Relaxed point defects in CuGe12Si16P3 (P1)

Each is one defect in a periodic cell, named by the atoms that it adds and removes. Nearby atoms may have rearranged, and its site needn't be the most stable one. Unless it was free, the lattice is the bulk crystal's, which may come from another functional.

One interstitial Ag atom (AgCu2Ge24P6Si32), relaxed in r2SCAN with the lattice free:
65
Lattice="3.3797 -9.7952 -0.0194 5.6467 -1.2017 -10.1704 14.6201 -18.3869 10.1134" pbc="T T T"
Si 6.637 -5.503 -9.21
Si 9.982 -8.265 -7.839
Ge 7.801 -5.13 -7.14
Ge 11.086 -12.524 -6.64
Si 8.806 -11.797 -6.5
Si 8.878 -9.472 -6.137
Ge 6.621 -8.677 -5.889
Si 6.644 -6.302 -5.388
Si 4.387 -3.144 -4.723
Si 12.307 -12.154 -4.593
Si 15.635 -19.657 -4.149
Ge 9.994 -9.096 -4.063
Ge 13.361 -16.521 -3.509
Si 11.116 -15.728 -3.339
Ge 11.113 -13.35 -2.86
Si 18.991 -22.268 -2.729
Si 8.838 -12.552 -2.71
Ge 9.019 -10.259 -2.177
Ge 16.849 -19.344 -2.096
Ge 6.641 -9.547 -2.056
Ge 16.799 -16.936 -1.549
Ge 6.625 -7.079 -1.514
Ge 14.507 -16.05 -1.4
Ge 4.286 -6.283 -1.323
Ge 17.966 -23.47 -0.946
Ge 4.343 -3.869 -0.883
P 12.318 -12.911 -0.752
P 2.081 -3.065 -0.701
P 15.767 -20.497 -0.295
P 5.442 -10.6 -0.231
Cu 10.252 -10.572 -0.158
Cu 3.387 -9.755 -0.013
Ag 8.404 -9.009 0.161
P 13.364 -16.975 0.403
P 3.24 -7.534 0.377
Si 21.37 -26.244 0.462
Si 11.16 -16.266 0.525
Si 11.09 -13.964 0.948
Si 19.04 -23.055 1.158
Si 8.841 -13.281 1.184
Si 19.122 -20.726 1.517
Si 16.889 -20.044 1.7
Si 8.9 -11.024 1.679
Si 6.655 -10.242 1.743
Si 16.751 -17.675 2.109
Si 6.59 -7.833 2.157
Si 14.525 -16.821 2.339
Si 17.943 -24.318 2.813
Si 7.78 -14.563 2.836
Ge 12.297 -13.702 3.012
Ge 15.63 -21.094 3.475
Si 13.341 -20.372 3.67
Si 13.367 -18.04 4.002
Ge 11.107 -17.257 4.255
Si 11.132 -14.888 4.757
Ge 19.022 -23.867 4.896
Ge 8.889 -14.071 4.909
Si 8.888 -11.72 5.433
Si 16.793 -20.746 5.56
Si 20.085 -28.242 5.977
Ge 14.443 -17.699 6.104
Ge 17.841 -25.117 6.631
Si 15.598 -24.322 6.807
Ge 15.582 -21.939 7.287
Ge 13.546 -18.788 8.091

One interstitial B atom (BCu2Ge24P6Si32), relaxed in r2SCAN with the lattice free:
65
Lattice="3.2847 -9.7581 -0.0272 5.6058 -1.165 -10.134 14.4272 -18.2333 10.0778" pbc="T T T"
Si 9.905 -8.241 -7.807
Ge 7.698 -5.099 -7.117
Ge 11.006 -12.461 -6.645
Si 8.714 -11.758 -6.501
Si 8.791 -9.438 -6.096
Ge 6.561 -8.609 -5.832
Si 6.549 -6.279 -5.375
Ge 14.344 -15.196 -5.24
Si 4.321 -3.145 -4.747
Si 12.16 -12.105 -4.555
Si 15.441 -19.557 -4.114
Si 5.428 -9.832 -4.109
Ge 9.903 -9.07 -4.009
Ge 13.19 -16.455 -3.486
Si 10.926 -15.747 -3.36
Ge 10.877 -13.411 -2.946
Si 18.673 -22.127 -2.718
Si 8.669 -12.536 -2.734
Ge 16.702 -19.01 -2.146
Ge 8.959 -10.269 -2.102
Ge 6.601 -9.561 -2.001
Ge 16.61 -16.64 -1.591
Ge 6.557 -7.143 -1.517
Ge 14.248 -15.945 -1.339
Ge 4.239 -6.313 -1.321
Ge 14.222 -13.512 -0.904
Ge 4.308 -3.902 -0.881
P 11.778 -13.008 -0.782
P 2.059 -3.073 -0.714
B 11.186 -11.266 -0.382
P 15.614 -19.597 -0.173
P 5.373 -10.575 -0.228
Cu 3.316 -9.751 -0.022
Cu 10.03 -9.726 -0.046
P 13.171 -17.245 0.342
P 3.174 -7.536 0.381
Si 21.077 -26.039 0.454
Si 11.009 -16.474 0.504
Si 20.956 -23.692 0.882
Si 10.866 -14.181 0.949
Si 18.721 -22.889 1.124
Si 8.707 -13.286 1.183
Si 18.902 -20.571 1.505
Si 8.884 -10.967 1.531
Si 6.637 -10.247 1.687
Si 16.732 -19.768 1.778
Si 16.601 -17.459 2.187
Si 6.525 -7.913 2.161
Si 14.32 -16.764 2.29
Si 17.649 -24.206 2.752
Si 7.615 -14.527 2.831
Ge 12.115 -13.637 2.942
Ge 15.396 -20.977 3.399
Si 13.117 -20.281 3.597
Si 13.206 -17.962 3.993
Ge 10.946 -17.198 4.241
Si 10.984 -14.811 4.722
Ge 18.731 -23.734 4.849
Si 8.772 -11.679 5.387
Si 16.55 -20.585 5.485
Ge 14.291 -17.6 6.094
Ge 17.573 -24.974 6.606
Si 15.364 -24.09 6.737
Ge 15.342 -21.736 7.235
Ge 13.364 -18.685 8.068

One interstitial N atom (Cu2Ge24NP6Si32), relaxed in r2SCAN with the lattice free:
65
Lattice="3.3115 -9.7533 -0.0423 5.6589 -1.1768 -10.0036 14.5389 -18.21 9.908" pbc="T T T"
Si 9.975 -8.299 -7.698
Ge 7.786 -5.12 -7.068
Ge 10.991 -12.475 -6.59
Si 8.723 -11.769 -6.45
Si 8.846 -9.479 -5.959
Ge 6.596 -8.649 -5.8
Si 6.622 -6.293 -5.327
Ge 14.439 -15.299 -5.208
Si 4.401 -3.127 -4.624
Si 12.17 -12.121 -4.537
Si 15.538 -19.575 -4.111
Si 5.467 -9.838 -4.048
Ge 9.95 -9.146 -3.829
Ge 13.265 -16.505 -3.46
Si 11.03 -15.683 -3.325
Ge 11.009 -13.327 -2.817
Si 8.788 -12.447 -2.632
Ge 16.691 -19.214 -2.06
Ge 6.691 -9.532 -2
Ge 9.028 -10.226 -1.763
Ge 16.715 -16.795 -1.578
Ge 6.623 -7.111 -1.508
Ge 14.384 -16.001 -1.367
Ge 4.29 -6.315 -1.325
Ge 14.453 -13.558 -1.066
Ge 4.312 -3.919 -0.925
P 12.188 -12.781 -0.783
P 2.062 -3.08 -0.757
P 5.369 -10.554 -0.328
P 15.521 -20.228 -0.24
P 3.203 -7.556 0.34
Si 21.268 -26.048 0.37
P 13.321 -17.217 0.357
Cu 13.381 -19.597 0.456
Si 11.163 -16.371 0.453
Si 21.147 -23.697 0.783
Si 11.083 -14.024 0.845
Si 18.937 -22.819 0.956
Si 8.8 -13.379 1.071
Si 19.106 -20.521 1.353
Si 16.906 -19.84 1.543
Si 6.494 -10.197 1.622
Si 8.596 -11.174 1.774
Si 16.72 -17.494 2.035
Si 6.58 -7.851 2.091
Si 14.516 -16.566 2.192
Si 17.842 -24.041 2.626
Si 7.677 -14.585 2.734
Si 13.667 -19.825 2.934
Ge 12.236 -13.584 2.896
Ge 15.719 -20.924 3.29
N 9.051 -11.105 3.494
Si 13.401 -17.729 3.863
Ge 11.051 -17.199 4.139
Si 11.062 -14.817 4.613
Ge 18.924 -23.677 4.746
Si 8.655 -11.763 5.049
Si 16.729 -20.579 5.418
Ge 14.41 -17.584 6.007
Ge 17.724 -24.959 6.456
Si 15.473 -24.179 6.614
Ge 15.438 -21.795 7.046
Si 13.163 -20.963 7.022
Ge 13.368 -18.745 7.881
Cu 17.878 -27.939 9.76

One interstitial F atom (Cu2FGe24P6Si32), relaxed in r2SCAN with the lattice free:
65
Lattice="3.3815 -9.7481 0.0002 5.6365 -1.1802 -10.1341 14.6052 -18.3265 10.1153" pbc="T T T"
Ge 7.743 -5.126 -7.276
Ge 11.112 -12.494 -6.689
Si 8.845 -11.717 -6.511
Si 8.888 -9.413 -6.096
Ge 6.626 -8.625 -5.859
Si 6.66 -6.25 -5.423
Ge 14.504 -15.224 -5.225
Si 4.403 -3.114 -4.754
Si 12.28 -12.124 -4.61
Si 15.604 -19.593 -4.123
Ge 9.965 -9.079 -3.993
Ge 13.346 -16.454 -3.454
Si 11.101 -15.66 -3.325
Ge 11.089 -13.281 -2.851
Si 18.967 -22.22 -2.696
Si 8.844 -12.449 -2.699
Ge 16.777 -19.299 -2.052
Ge 9.004 -10.177 -2.033
Ge 6.674 -9.485 -2.032
Ge 16.772 -16.913 -1.509
Ge 6.625 -7.081 -1.524
Ge 14.45 -16.035 -1.315
Ge 4.301 -6.273 -1.298
Ge 7.78 -13.605 -0.893
Ge 14.486 -13.61 -0.855
F 20.286 -24.123 -0.819
P 12.215 -12.819 -0.735
P 2.186 -2.999 -0.744
P 15.556 -20.324 -0.265
P 5.488 -10.545 -0.25
Cu 13.505 -19.476 -0.027
Cu 3.407 -9.761 -0.025
P 13.357 -17.261 0.37
P 3.272 -7.555 0.398
Si 21.378 -26.228 0.539
Si 11.226 -16.379 0.495
Si 21.099 -23.845 0.723
Si 11.111 -14.033 0.935
Si 8.893 -13.222 1.19
Si 18.956 -22.936 1.268
Si 19.036 -20.628 1.527
Si 8.944 -10.902 1.524
Si 16.795 -19.973 1.683
Si 6.715 -10.202 1.697
Si 16.716 -17.636 2.147
Si 6.618 -7.847 2.138
Si 14.486 -16.792 2.316
Si 4.384 -7.043 2.333
Si 7.764 -14.483 2.824
Si 17.876 -24.243 2.862
Ge 12.252 -13.692 3.019
Ge 15.584 -21.042 3.461
Si 13.303 -20.305 3.622
Si 13.373 -17.995 4.028
Ge 11.113 -17.218 4.264
Si 11.106 -14.862 4.77
Ge 19.016 -23.797 4.915
Si 8.871 -11.692 5.394
Si 16.794 -20.664 5.503
Si 20.105 -28.136 6.016
Ge 14.454 -17.662 6.136
Ge 17.838 -25.037 6.662
Si 15.599 -24.243 6.824
Ge 15.617 -21.829 7.244
Ge 13.481 -18.773 8.088
